Relaxed crystal structures

Cs2O (P-3m1), relaxed in HSE06+D3:
{"group": "P-3m1", "cell": {"a": 4.086, "c": 6.448}, "sites": [["O", "1a", 0, 0, 0], ["Cs", "2d", "1/3", "2/3", 0.2334]]}

Cs2S (P-3m1), relaxed in HSE06+D3:
{"group": "P-3m1", "cell": {"a": 5.211, "c": 5.419}, "sites": [["S", "1a", 0, 0, 0], ["Cs", "2d", "1/3", "2/3", 0.2686]]}

Rb2O (P-3m1), relaxed in HSE06+D3:
{"group": "P-3m1", "cell": {"a": 4.146, "c": 5.26}, "sites": [["O", "1a", 0, 0, 0], ["Rb", "2d", "1/3", "2/3", 0.2391]]}
